Relaxed crystal structures

Rb2AgI (R-3m), relaxed in r2SCAN+rVV10:
{"group": "R-3m", "cell": {"a": 5.078, "c": 25.388}, "sites": [["Ag", "3a", 0, 0, 0], ["I", "3b", 0, 0, 0.5], ["Rb", "6c", 0, 0, 0.2515]]}

RbAg (Fm-3m), relaxed in r2SCAN+rVV10:
{"group": "Fm-3m", "cell": {"a": 7.114}, "sites": [["Rb", "4a", 0, 0, 0], ["Ag", "4b", 0.5, 0.5, 0.5]]}

NaAgI2 (I-42d), relaxed in r2SCAN+rVV10:
{"group": "I-42d", "cell": {"a": 6.861, "c": 13.13}, "sites": [["Na", "4a", 0, 0, 0], ["Ag", "4b", 0, 0, 0.5], ["I", "8d", 0.2741, 0.25, 0.125]]}

LiAg3I4 (P-43m), relaxed in r2SCAN+rVV10:
{"group": "P-43m", "cell": {"a": 6.472}, "sites": [["Li", "1a", 0, 0, 0], ["Ag", "3c", 0, 0.5, 0.5], ["I", "4e", 0.2441, 0.2441, 0.2441]]}

NaAg3I4 (P-43m), relaxed in r2SCAN+rVV10:
{"group": "P-43m", "cell": {"a": 6.632}, "sites": [["Na", "1a", 0, 0, 0], ["Ag", "3c", 0, 0.5, 0.5], ["I", "4e", 0.2604, 0.2604, 0.2604]]}
